Relaxed structures from a DFT study of Sc on Ga's site in InGaZnO4 (P2/m)

They can include metastable forms and reference structures, such as a clean host or a free molecule. Learned potentials proposed many of the starting structures, and made any amorphous part.

A periodic cell (Ga23In24O96ScZn24), relaxed in HSE06:
168
Lattice="-9.4983 3.2922 -8.6329 -2.0037 -9.8765 8.6329 -7.7547 6.5843 8.6329" pbc="T T T"
O -11.448 4.945 -5.428
O -8.607 3.292 -5.306
In -10.499 -0.006 -4.275
In -7.626 1.646 -4.311
In -10.499 3.299 -4.274
O -6.65 -0.002 -3.314
O -12.407 3.307 -3.291
O -9.548 -1.653 -3.18
O -9.54 1.646 -3.169
Zn -12.443 0.002 -1.307
Zn -6.692 0.003 -1.326
Ga -3.802 1.652 -1.26
Zn -12.443 3.298 -1.306
Zn -6.691 3.291 -1.324
Zn -12.445 6.589 -1.324
Ga -15.307 8.23 -1.252
Ga -9.548 -1.649 -1.234
Ga -9.549 1.647 -1.228
Ga -9.552 4.941 -1.234
O -4.713 0.013 -1.065
O -10.463 -3.293 -1.041
O -10.46 -0.002 -1.038
O -10.461 3.294 -1.041
O -7.704 -1.647 -0.926
O -7.705 1.647 -0.92
O -13.465 1.65 -0.929
O -13.463 4.945 -0.928
O -9.532 -4.928 0.928
O -9.538 -1.646 0.929
O -3.885 -1.647 0.9
O -9.544 1.649 0.929
O -3.782 1.645 0.937
O -15.285 4.924 0.929
O -9.543 4.94 0.929
O -15.305 8.23 0.936
O -12.536 -3.261 1.044
O -6.795 -3.298 1.042
O -12.541 0.009 1.04
O -6.798 0.004 1.047
O -0.985 0.109 1.024
O -12.538 3.294 1.039
O -6.789 3.292 1.049
O -12.544 6.587 1.045
Ga -7.697 -4.94 1.245
Ga -13.457 -1.63 1.244
Ga -7.696 -1.648 1.243
Sc -1.933 -1.647 1.22
Ga -7.702 1.649 1.245
Ga -13.454 1.651 1.243
Ga -13.447 4.939 1.242
Zn -10.537 -6.561 1.339
Zn -10.559 -3.289 1.324
Zn -4.829 -3.308 1.33
Zn -10.56 -0.001 1.322
Zn -4.83 0.014 1.33
Zn -10.56 3.295 1.327
Zn -16.288 6.56 1.337
O -7.701 -4.939 3.191
O -7.697 -1.65 3.188
O -13.455 -1.641 3.19
O -13.457 1.648 3.185
O -7.702 1.645 3.19
O -13.455 4.938 3.187
O -7.705 4.936 3.193
O -13.459 8.232 3.186
O -10.606 -3.295 3.313
O -4.847 -3.288 3.321
O -1.945 -1.645 3.268
O -10.604 -0.004 3.307
O -4.846 -0.004 3.32
O -16.359 3.295 3.31
O -10.605 3.291 3.312
O -4.854 3.291 3.311
O -16.363 6.587 3.325
O -10.605 6.582 3.311
In -6.755 -6.584 4.308
In -9.628 -4.938 4.321
In -3.878 -4.94 4.318
In -12.505 -3.288 4.321
In -6.751 -3.294 4.317
In -15.382 -1.644 4.312
In -9.628 -1.649 4.312
In -12.507 0 4.31
In -6.751 -0.002 4.312
In -15.383 1.647 4.314
In -9.63 1.642 4.314
In -3.878 1.65 4.32
In -12.508 3.291 4.311
In -6.754 3.29 4.315
In -15.381 4.938 4.316
In -9.632 4.937 4.322
In -12.508 6.586 4.308
In -3.879 -1.646 4.355
O -8.65 -6.584 5.322
O -2.903 -6.586 5.318
O -14.406 -3.284 5.323
O -8.651 -3.293 5.319
O -2.908 -3.306 5.341
O -14.406 0.001 5.318
O -8.651 -0.007 5.312
O -14.407 3.292 5.315
O -8.654 3.287 5.317
O -5.81 -8.226 5.428
O -5.808 -4.941 5.441
O -11.557 -1.645 5.439
O -5.81 -1.648 5.448
O -17.308 1.647 5.439
O -11.561 1.64 5.427
O -5.807 1.643 5.439
O -11.568 4.938 5.43
O -11.553 -4.93 5.453
Zn -2.944 -6.573 7.304
Zn -8.697 -3.299 7.307
Zn -14.449 -0.002 7.305
Zn -8.697 -0.016 7.3
Zn -14.447 3.288 7.304
Zn -8.693 3.264 7.303
Zn -8.694 6.61 7.303
Ga -5.808 -4.938 7.386
Ga -11.558 -1.648 7.385
Ga -5.809 -1.646 7.395
Ga -17.306 1.646 7.385
Ga -11.557 1.638 7.373
Ga -5.805 1.645 7.385
Ga -11.582 4.938 7.37
O -6.717 -6.583 7.594
O -12.47 -3.291 7.592
O -6.719 -3.294 7.59
O -18.213 0 7.576
O -12.47 -0.003 7.59
O -6.718 0 7.589
O -12.468 3.278 7.564
O -6.71 3.292 7.577
O -3.972 -8.21 7.679
O -9.713 -4.942 7.705
O -3.97 -4.934 7.706
O -9.718 -1.658 7.697
O -15.471 -1.644 7.709
O -15.465 1.644 7.696
O -9.722 1.622 7.675
O -9.725 4.937 7.663
O -5.799 -4.936 9.566
O -11.548 -1.648 9.562
O -5.797 -1.649 9.56
O -11.537 1.646 9.565
O -8.795 -3.301 9.678
O -14.546 -0.001 9.676
O -8.792 -0.034 9.674
O -8.74 3.181 9.654
Ga -3.944 -8.183 9.89
Ga -9.705 -4.943 9.882
Ga -9.71 -1.665 9.88
Ga -15.462 -1.645 9.873
Ga -9.696 1.597 9.888
Zn -6.812 -6.587 9.954
Zn -12.569 -3.291 9.957
Zn -6.818 -3.293 9.956
Zn -12.565 0 9.951
Zn -6.815 -0.004 9.955
O -9.709 -1.652 11.825
O -9.704 1.642 11.835
O -6.861 -3.289 11.944
O -12.608 0.002 11.94
In -11.635 -1.646 12.947
In -8.759 -3.294 12.95
In -8.758 -0.003 12.951
O -10.659 -3.292 13.951
O -7.808 -4.939 14.069

A periodic cell (Ga23In24O96ScZn24), relaxed in DD-r2SCAN (24.7% exact exchange):
168
Lattice="-9.4467 3.2725 -8.5453 -1.9887 -9.8174 8.5453 -7.7065 6.545 8.5453" pbc="T T T"
O -11.382 4.915 -5.376
O -8.56 3.272 -5.255
In -7.583 1.637 -4.267
In -10.438 -0.007 -4.227
In -10.439 3.28 -4.227
O -6.613 -0.002 -3.277
O -12.337 3.289 -3.253
O -9.494 -1.645 -3.144
O -9.485 1.636 -3.132
Zn -12.369 0.002 -1.284
Zn -6.652 0.003 -1.304
Zn -12.368 3.279 -1.283
Zn -6.651 3.272 -1.302
Zn -12.371 6.549 -1.303
Ga -9.494 -1.639 -1.215
Ga -9.495 1.637 -1.209
Ga -3.783 1.643 -1.241
Ga -9.498 4.912 -1.214
Ga -15.22 8.181 -1.234
O -4.687 0.015 -1.051
O -10.402 -3.274 -1.026
O -10.398 -0.002 -1.024
O -10.4 3.275 -1.027
O -7.661 -1.637 -0.917
O -13.389 1.641 -0.921
O -7.662 1.638 -0.911
O -13.385 4.916 -0.919
O -9.474 -4.898 0.919
O -9.481 -1.636 0.921
O -3.866 -1.637 0.886
O -9.487 1.639 0.922
O -3.758 1.636 0.928
O -15.193 4.894 0.92
O -9.485 4.911 0.921
O -15.213 8.181 0.928
O -6.755 -3.278 1.028
O -12.463 -3.24 1.03
O -12.467 0.01 1.026
O -6.759 0.004 1.034
O -0.973 0.114 1.004
O -12.464 3.274 1.026
O -6.75 3.272 1.036
O -12.47 6.548 1.032
Ga -7.649 -4.91 1.226
Ga -13.377 -1.619 1.226
Ga -7.649 -1.638 1.225
Sc -1.918 -1.637 1.204
Ga -13.374 1.642 1.225
Ga -7.655 1.639 1.228
Ga -13.365 4.91 1.224
Zn -10.473 -6.522 1.318
Zn -10.499 -3.27 1.302
Zn -4.802 -3.29 1.309
Zn -10.499 -0.001 1.302
Zn -4.804 0.017 1.309
Zn -10.5 3.275 1.308
Zn -16.19 6.52 1.316
O -7.655 -4.909 3.155
O -13.375 -1.631 3.155
O -7.65 -1.641 3.153
O -1.932 -1.636 3.24
O -13.377 1.638 3.15
O -7.656 1.635 3.156
O -13.375 4.909 3.151
O -7.659 4.906 3.16
O -13.379 8.183 3.151
O -10.543 -3.275 3.275
O -4.817 -3.268 3.284
O -10.541 -0.004 3.271
O -4.816 -0.006 3.284
O -16.263 3.275 3.273
O -10.541 3.272 3.277
O -4.825 3.271 3.274
O -16.268 6.547 3.288
O -10.542 6.542 3.275
In -6.713 -6.544 4.264
In -9.57 -4.909 4.277
In -3.853 -4.911 4.274
In -12.431 -3.268 4.277
In -6.71 -3.274 4.273
In -15.291 -1.634 4.267
In -9.57 -1.639 4.269
In -3.856 -1.636 4.316
In -12.432 0 4.267
In -6.71 -0.002 4.269
In -15.292 1.637 4.271
In -9.572 1.632 4.272
In -3.853 1.64 4.276
In -12.433 3.271 4.268
In -6.713 3.271 4.272
In -15.29 4.908 4.272
In -9.574 4.907 4.283
In -12.434 6.547 4.265
O -8.597 -6.545 5.272
O -2.883 -6.546 5.268
O -14.32 -3.264 5.272
O -8.599 -3.274 5.269
O -2.89 -3.287 5.293
O -14.32 0.001 5.267
O -8.598 -0.008 5.263
O -14.322 3.272 5.265
O -8.601 3.266 5.269
O -5.775 -8.176 5.376
O -11.483 -4.899 5.401
O -5.772 -4.911 5.389
O -11.488 -1.635 5.387
O -5.775 -1.638 5.397
O -17.206 1.638 5.387
O -11.493 1.629 5.375
O -5.771 1.633 5.387
O -11.501 4.909 5.378
Zn -2.921 -6.531 7.238
Zn -8.641 -3.28 7.241
Zn -14.36 -0.002 7.239
Zn -8.641 -0.018 7.235
Zn -8.637 3.242 7.24
Zn -14.359 3.268 7.238
Zn -8.637 6.573 7.24
Ga -5.773 -4.908 7.317
Ga -11.49 -1.639 7.317
Ga -5.774 -1.637 7.327
Ga -17.204 1.637 7.316
Ga -11.49 1.627 7.304
Ga -5.769 1.635 7.316
Ga -11.516 4.908 7.303
O -6.675 -6.543 7.521
O -12.394 -3.271 7.519
O -6.676 -3.274 7.518
O -18.101 0 7.503
O -12.394 -0.004 7.517
O -6.676 0 7.517
O -12.393 3.257 7.49
O -6.665 3.272 7.504
O -3.948 -8.158 7.601
O -9.655 -4.913 7.627
O -3.945 -4.903 7.628
O -15.379 -1.634 7.63
O -9.66 -1.65 7.619
O -15.373 1.634 7.617
O -9.665 1.609 7.597
O -9.667 4.908 7.577
O -5.76 -4.907 9.471
O -11.476 -1.639 9.467
O -5.758 -1.639 9.464
O -11.465 1.636 9.469
O -8.68 3.156 9.546
O -8.741 -3.283 9.577
O -14.458 -0.001 9.575
O -8.737 -0.036 9.572
Ga -3.916 -8.131 9.782
Zn -6.771 -6.546 9.845
Ga -9.643 -4.914 9.777
Zn -12.493 -3.271 9.85
Zn -6.776 -3.273 9.847
Ga -9.648 -1.657 9.774
Ga -15.366 -1.635 9.767
Zn -12.49 0 9.841
Zn -6.773 -0.004 9.846
Ga -9.634 1.585 9.78
O -9.647 -1.642 11.703
O -9.642 1.633 11.711
O -6.816 -3.27 11.819
O -12.53 0.002 11.815
In -8.703 -3.274 12.82
In -11.562 -1.636 12.816
In -8.702 -0.004 12.819
O -10.591 -3.271 13.815
O -7.757 -4.91 13.929

A periodic cell (Ga23In24O96ScZn24), relaxed in r2SCAN:
168
Lattice="-9.5138 3.2959 -8.5977 -2.0024 -9.8877 8.5977 -7.7605 6.5918 8.5977" pbc="T T T"
O -11.464 4.949 -5.413
O -8.621 3.295 -5.294
In -10.513 -0.007 -4.253
In -7.637 1.648 -4.293
In -10.513 3.304 -4.252
O -6.66 -0.002 -3.29
O -12.425 3.313 -3.265
O -9.56 -1.657 -3.16
O -9.551 1.648 -3.148
Zn -12.457 0.001 -1.288
Zn -6.698 0.002 -1.309
Zn -12.457 3.303 -1.288
Zn -6.698 3.295 -1.307
Zn -12.459 6.597 -1.307
Ga -9.562 -1.651 -1.219
Ga -9.563 1.649 -1.212
Ga -3.81 1.654 -1.243
Ga -9.566 4.947 -1.218
Ga -15.329 8.24 -1.237
O -4.724 0.013 -1.051
O -10.481 -3.297 -1.027
O -10.477 -0.002 -1.025
O -10.478 3.298 -1.028
O -7.711 -1.649 -0.92
O -7.712 1.649 -0.913
O -13.48 1.652 -0.923
O -13.478 4.952 -0.921
O -9.544 -4.934 0.923
O -9.55 -1.648 0.924
O -3.888 -1.649 0.896
O -3.788 1.647 0.93
O -9.556 1.65 0.925
O -15.305 4.93 0.923
O -9.555 4.946 0.924
O -15.324 8.239 0.93
O -12.545 -3.264 1.032
O -6.796 -3.302 1.029
O -12.549 0.009 1.027
O -6.799 0.003 1.035
O -0.979 0.11 1.011
O -12.548 3.297 1.027
O -6.792 3.295 1.037
O -12.553 6.595 1.032
Ga -7.702 -4.945 1.229
Ga -13.47 -1.631 1.23
Ga -7.7 -1.65 1.229
Sc -1.928 -1.649 1.213
Ga -7.707 1.65 1.231
Ga -13.467 1.653 1.228
Ga -13.46 4.945 1.227
Zn -10.549 -6.57 1.323
Zn -10.572 -3.293 1.307
Zn -4.833 -3.312 1.314
Zn -10.572 -0.001 1.306
Zn -4.834 0.014 1.313
Zn -10.573 3.299 1.312
Zn -16.307 6.569 1.321
O -7.709 -4.944 3.171
O -7.705 -1.652 3.17
O -13.47 -1.642 3.171
O -13.472 1.649 3.167
O -7.71 1.646 3.171
O -13.471 4.944 3.167
O -7.714 4.942 3.175
O -13.474 8.242 3.168
O -10.617 -3.299 3.289
O -4.85 -3.291 3.297
O -1.945 -1.647 3.258
O -10.616 -0.004 3.284
O -4.849 -0.006 3.297
O -16.377 3.298 3.286
O -10.615 3.295 3.289
O -4.858 3.295 3.287
O -16.383 6.594 3.301
O -10.616 6.589 3.288
In -6.761 -6.591 4.292
In -9.638 -4.944 4.303
In -3.881 -4.946 4.299
In -12.519 -3.291 4.302
In -6.757 -3.298 4.299
In -9.638 -1.651 4.295
In -15.399 -1.646 4.294
In -3.882 -1.648 4.342
In -12.52 0 4.294
In -6.757 -0.002 4.294
In -15.4 1.649 4.297
In -9.639 1.644 4.297
In -3.88 1.652 4.302
In -12.521 3.294 4.292
In -6.76 3.294 4.298
In -15.398 4.943 4.298
In -9.642 4.942 4.308
In -12.522 6.594 4.29
O -8.658 -6.591 5.311
O -2.903 -6.594 5.307
O -14.421 -3.287 5.311
O -8.659 -3.297 5.308
O -2.911 -3.311 5.332
O -14.421 0.001 5.307
O -8.659 -0.007 5.301
O -14.423 3.296 5.304
O -8.662 3.289 5.306
O -5.815 -8.236 5.413
O -11.563 -4.934 5.437
O -5.812 -4.947 5.425
O -11.568 -1.647 5.424
O -5.815 -1.65 5.433
O -17.327 1.649 5.423
O -11.572 1.642 5.412
O -5.811 1.645 5.423
O -11.583 4.944 5.412
Zn -2.942 -6.579 7.285
Zn -8.702 -3.303 7.288
Zn -14.462 -0.002 7.287
Zn -8.702 -0.017 7.282
Zn -14.459 3.292 7.286
Zn -8.7 3.268 7.284
Ga -11.595 4.943 7.348
Zn -8.7 6.618 7.285
Ga -5.815 -4.943 7.366
Ga -11.572 -1.65 7.366
Ga -5.816 -1.648 7.375
Ga -17.326 1.648 7.364
Ga -11.571 1.64 7.354
Ga -5.812 1.647 7.365
O -12.484 3.282 7.543
O -6.727 -6.591 7.572
O -12.487 -3.295 7.57
O -6.729 -3.297 7.569
O -18.236 0 7.555
O -12.487 -0.004 7.568
O -6.728 0.001 7.568
O -9.729 1.622 7.649
O -6.72 3.296 7.555
O -9.733 4.943 7.621
O -3.971 -8.218 7.653
O -9.72 -4.948 7.677
O -3.97 -4.939 7.677
O -9.725 -1.661 7.668
O -15.486 -1.646 7.679
O -15.478 1.646 7.667
O -5.803 -4.942 9.526
O -5.801 -1.651 9.52
O -11.56 -1.65 9.521
O -11.549 1.647 9.524
O -8.796 -3.306 9.63
O -14.554 -0.001 9.627
O -8.793 -0.035 9.626
O -8.74 3.184 9.605
Ga -3.942 -8.191 9.837
Ga -9.709 -4.949 9.833
Ga -9.714 -1.668 9.83
Ga -15.473 -1.646 9.823
Ga -9.701 1.597 9.835
Zn -6.818 -6.594 9.902
Zn -12.581 -3.295 9.906
Zn -6.823 -3.297 9.905
Zn -12.577 0 9.899
Zn -6.82 -0.004 9.904
O -9.716 -1.653 11.771
O -9.71 1.645 11.779
O -6.863 -3.293 11.885
O -12.618 0.002 11.88
In -8.764 -3.297 12.897
In -11.644 -1.648 12.894
In -8.763 -0.003 12.897
O -10.666 -3.294 13.905
O -7.811 -4.944 14.017
